Relaxed structures from a DFT study of Hf(NH2)Cl2 adsorbed on Hf/N-terminated HfN(100)

They can include metastable forms and reference structures, such as a clean host or a free molecule. Learned potentials proposed many of the starting structures, and made any amorphous part.

A slab (Cl2H2Hf41N41, net moment 0.6 μB), relaxed in rev-vdW-DF2 with the first 40 atoms held:
86
Lattice="10.1277 0 0 0 10.1277 0 0 0 25" pbc="T T F"
N 0.01 0 6
Hf 5.074 0 6
N 3.048 1.013 6
Hf 8.112 1.013 6
Hf 1.023 2.026 6
N 6.087 2.026 6
Hf 4.061 3.038 6
N 9.125 3.038 6
N 2.035 4.051 6
Hf 7.099 4.051 6
Hf 0.01 5.064 6
N 5.074 5.064 6
Hf 3.048 6.077 6
N 8.112 6.077 6
N 1.023 7.089 6
Hf 6.087 7.089 6
N 4.061 8.102 6
Hf 9.125 8.102 6
Hf 2.035 9.115 6
N 7.099 9.115 6
Hf 0.01 0 8.265
N 5.074 0 8.265
Hf 3.048 1.013 8.265
N 8.112 1.013 8.265
N 1.023 2.026 8.265
Hf 6.087 2.026 8.265
N 4.061 3.038 8.265
Hf 9.125 3.038 8.265
Hf 2.035 4.051 8.265
N 7.099 4.051 8.265
N 0.01 5.064 8.265
Hf 5.074 5.064 8.265
N 3.048 6.077 8.265
Hf 8.112 6.077 8.265
Hf 1.023 7.089 8.265
N 6.087 7.089 8.265
Hf 4.061 8.102 8.265
N 9.125 8.102 8.265
N 2.035 9.115 8.265
Hf 7.099 9.115 8.265
Hf 5.059 0.01 10.519
Hf 8.144 1.021 10.525
Hf 4.031 3.03 10.523
Hf 7.116 4.041 10.522
Hf 0.014 5.031 10.527
Hf 3.037 6.058 10.518
Hf 6.092 7.09 10.517
Hf 9.133 8.111 10.519
Hf 2.025 9.141 10.521
N 0.015 0.003 10.573
N 3.046 1.014 10.555
N 6.086 2.025 10.557
N 9.121 3.035 10.554
N 2.033 4.052 10.559
N 5.075 5.059 10.56
N 8.12 6.074 10.558
N 1.023 7.087 10.566
N 4.056 8.096 10.559
N 7.098 9.124 10.561
Hf 1.025 2.028 10.656
Hf 6.084 2.022 12.692
Hf 5.085 5.067 12.698
Hf 8.108 6.087 12.699
Hf 1.025 7.082 12.706
Hf 4.066 8.094 12.697
Hf 7.09 9.106 12.705
Hf 3.096 0.978 12.812
N 8.079 0.998 12.803
N 4.091 3.047 12.797
Hf 9.08 3.054 12.85
Hf 2.064 4.093 12.828
N 7.078 4.058 12.824
N 10.125 5.082 12.803
N 3.066 6.103 12.803
N 6.085 7.085 12.84
N 9.12 8.083 12.846
N 2.047 9.075 12.788
N 5.106 10.109 12.807
Hf 10.111 10.063 12.828
N 1.023 2.027 12.853
Hf 1.027 1.962 14.925
N 9.203 2.899 15.146
Cl 3.178 0.821 15.473
H 8.448 2.304 15.504
Cl 2.033 4.263 15.455
H 9.155 3.797 15.641

A slab (Cl2H2Hf41N41), relaxed in rev-vdW-DF2 with the first 40 atoms held:
86
Lattice="10.1277 0 0 0 10.1277 0 0 0 25" pbc="T T F"
N 0.01 0 6
Hf 5.074 0 6
N 3.048 1.013 6
Hf 8.112 1.013 6
Hf 1.023 2.026 6
N 6.087 2.026 6
Hf 4.061 3.038 6
N 9.125 3.038 6
N 2.035 4.051 6
Hf 7.099 4.051 6
Hf 0.01 5.064 6
N 5.074 5.064 6
Hf 3.048 6.077 6
N 8.112 6.077 6
N 1.023 7.089 6
Hf 6.087 7.089 6
N 4.061 8.102 6
Hf 9.125 8.102 6
Hf 2.035 9.115 6
N 7.099 9.115 6
Hf 0.01 0 8.265
N 5.074 0 8.265
Hf 3.048 1.013 8.265
N 8.112 1.013 8.265
N 1.023 2.026 8.265
Hf 6.087 2.026 8.265
N 4.061 3.038 8.265
Hf 9.125 3.038 8.265
Hf 2.035 4.051 8.265
N 7.099 4.051 8.265
N 0.01 5.064 8.265
Hf 5.074 5.064 8.265
N 3.048 6.077 8.265
Hf 8.112 6.077 8.265
Hf 1.023 7.089 8.265
N 6.087 7.089 8.265
Hf 4.061 8.102 8.265
N 9.125 8.102 8.265
N 2.035 9.115 8.265
Hf 7.099 9.115 8.265
Hf 8.129 1.004 10.519
Hf 1.026 1.996 10.527
Hf 4.054 3.027 10.523
Hf 7.101 4.049 10.516
Hf 0.021 5.078 10.521
Hf 3.035 6.104 10.525
Hf 6.07 7.097 10.519
Hf 9.16 8.113 10.528
N 0.01 10.126 10.549
Hf 5.048 10.12 10.52
N 3.043 1.008 10.578
N 6.09 2.018 10.557
N 9.132 3.041 10.553
N 2.036 4.049 10.564
N 5.069 5.063 10.557
N 8.11 6.084 10.559
N 1.027 7.092 10.563
N 4.058 8.105 10.553
Hf 2.033 9.11 10.643
N 7.1 9.113 10.553
Hf 6.101 2.033 12.7
Hf 9.122 3.048 12.696
Hf 2.037 4.05 12.709
Hf 5.076 5.054 12.702
Hf 8.1 6.071 12.703
Hf 7.095 9.114 12.692
N 5.096 0.017 12.791
Hf 10.095 0.019 12.848
N 8.092 1.022 12.813
Hf 3.085 1.067 12.797
N 1.02 2.046 12.814
N 7.101 4.051 12.842
N 3.062 6.046 12.793
Hf 0.995 7.03 12.83
N 6.115 7.075 12.8
Hf 4.108 8.076 12.806
N 9.093 8.091 12.808
N 4.068 3.047 12.856
N 0.004 5.047 12.854
N 2.042 9.119 12.894
N 0.138 0.047 15.071
Hf 1.939 8.931 15.066
Cl 4.307 8.091 15.383
H 0.311 0.969 15.486
H 9.57 9.71 15.666
Cl 1.385 8.202 17.287

A slab (Cl2H2Hf41N41), relaxed in rev-vdW-DF2 with the first 40 atoms held:
86
Lattice="10.1277 0 0 0 10.1277 0 0 0 25" pbc="T T F"
N 0.01 0 6
Hf 5.074 0 6
N 3.048 1.013 6
Hf 8.112 1.013 6
Hf 1.023 2.026 6
N 6.087 2.026 6
Hf 4.061 3.038 6
N 9.125 3.038 6
N 2.035 4.051 6
Hf 7.099 4.051 6
Hf 0.01 5.064 6
N 5.074 5.064 6
Hf 3.048 6.077 6
N 8.112 6.077 6
N 1.023 7.089 6
Hf 6.087 7.089 6
N 4.061 8.102 6
Hf 9.125 8.102 6
Hf 2.035 9.115 6
N 7.099 9.115 6
Hf 0.01 0 8.265
N 5.074 0 8.265
Hf 3.048 1.013 8.265
N 8.112 1.013 8.265
N 1.023 2.026 8.265
Hf 6.087 2.026 8.265
N 4.061 3.038 8.265
Hf 9.125 3.038 8.265
Hf 2.035 4.051 8.265
N 7.099 4.051 8.265
N 0.01 5.064 8.265
Hf 5.074 5.064 8.265
N 3.048 6.077 8.265
Hf 8.112 6.077 8.265
Hf 1.023 7.089 8.265
N 6.087 7.089 8.265
Hf 4.061 8.102 8.265
N 9.125 8.102 8.265
N 2.035 9.115 8.265
Hf 7.099 9.115 8.265
Hf 5.061 0.03 10.526
N 3.05 1.013 10.55
Hf 8.102 1.02 10.523
Hf 1.056 2.035 10.53
Hf 7.075 4.045 10.521
Hf 0.024 5.054 10.521
Hf 3.054 6.045 10.523
Hf 6.078 7.075 10.521
Hf 9.124 8.104 10.516
Hf 2.043 9.134 10.518
N 0.009 0.007 10.555
N 6.083 2.032 10.578
Hf 4.056 3.041 10.643
N 9.126 3.039 10.563
N 2.038 4.048 10.563
N 5.071 5.061 10.553
N 8.116 6.071 10.557
N 1.028 7.093 10.559
N 4.059 8.103 10.552
N 7.091 9.114 10.557
Hf 10.124 -0.001 12.698
Hf 9.127 3.04 12.708
Hf 8.118 6.08 12.701
Hf 1.015 7.104 12.703
Hf 4.062 8.099 12.69
Hf 7.106 9.103 12.702
Hf 3.025 0.973 12.849
N 0.995 2.013 12.809
Hf 6.148 2.001 12.796
Hf 1.98 4.087 12.829
N 7.124 4.056 12.794
Hf 5.098 5.112 12.806
N 3.035 6.111 12.791
N 6.101 7.119 12.802
N 9.124 8.102 12.841
N 2.025 9.096 12.812
N 5.089 10.108 12.812
N 8.122 1.01 12.856
N 4.069 3.039 12.894
N 10.122 5.074 12.854
N 3.179 1.053 15.072
Hf 3.868 3.131 15.063
Cl 5.262 5.22 15.384
H 3.869 0.415 15.487
H 2.343 1.005 15.667
Cl 2.951 3.399 17.268

A slab (Cl2H2Hf41N41), relaxed in rev-vdW-DF2 with the first 40 atoms held:
86
Lattice="10.1277 0 0 0 10.1277 0 0 0 25" pbc="T T F"
N 0.01 0 6
Hf 5.074 0 6
N 3.048 1.013 6
Hf 8.112 1.013 6
Hf 1.023 2.026 6
N 6.087 2.026 6
Hf 4.061 3.038 6
N 9.125 3.038 6
N 2.035 4.051 6
Hf 7.099 4.051 6
Hf 0.01 5.064 6
N 5.074 5.064 6
Hf 3.048 6.077 6
N 8.112 6.077 6
N 1.023 7.089 6
Hf 6.087 7.089 6
N 4.061 8.102 6
Hf 9.125 8.102 6
Hf 2.035 9.115 6
N 7.099 9.115 6
Hf 0.01 0 8.265
N 5.074 0 8.265
Hf 3.048 1.013 8.265
N 8.112 1.013 8.265
N 1.023 2.026 8.265
Hf 6.087 2.026 8.265
N 4.061 3.038 8.265
Hf 9.125 3.038 8.265
Hf 2.035 4.051 8.265
N 7.099 4.051 8.265
N 0.01 5.064 8.265
Hf 5.074 5.064 8.265
N 3.048 6.077 8.265
Hf 8.112 6.077 8.265
Hf 1.023 7.089 8.265
N 6.087 7.089 8.265
Hf 4.061 8.102 8.265
N 9.125 8.102 8.265
N 2.035 9.115 8.265
Hf 7.099 9.115 8.265
Hf 5.072 0.001 10.516
Hf 8.12 1.032 10.518
Hf 1.01 2.055 10.525
Hf 4.051 3.046 10.523
N 9.127 3.039 10.55
Hf 7.133 4.061 10.529
Hf 3.024 6.071 10.521
Hf 6.101 7.079 10.521
Hf 9.131 8.071 10.523
Hf 2.027 9.101 10.521
N 0.008 0.001 10.552
N 3.04 1.012 10.557
N 6.086 2.032 10.555
N 2.032 4.057 10.578
Hf 0.005 5.066 10.643
N 5.075 5.064 10.563
N 8.115 6.074 10.563
N 1.02 7.087 10.553
N 4.065 8.097 10.557
N 7.105 9.118 10.559
Hf 3.054 1.001 12.702
Hf 6.073 2.025 12.698
Hf 5.076 5.066 12.708
Hf 4.067 8.105 12.701
Hf 7.092 9.13 12.703
Hf 0.011 10.124 12.69
N 5.073 0 12.841
N 8.102 0.994 12.812
N 1.037 2.006 12.812
Hf 9.101 2.999 12.848
Hf 2.096 4.027 12.796
N 7.072 4.038 12.809
N 3.073 6.081 12.794
Hf 8.057 6.112 12.83
Hf 1.048 7.138 12.806
N 9.111 8.137 12.791
N 2.05 9.144 12.802
N 4.071 3.036 12.856
N 0.019 5.064 12.893
N 6.071 7.099 12.854
N 9.257 3.078 15.071
Hf 9.948 5.155 15.064
Cl 1.21 7.246 15.384
H 9.946 2.441 15.486
H 8.421 3.032 15.667
Cl 9.042 5.415 17.275
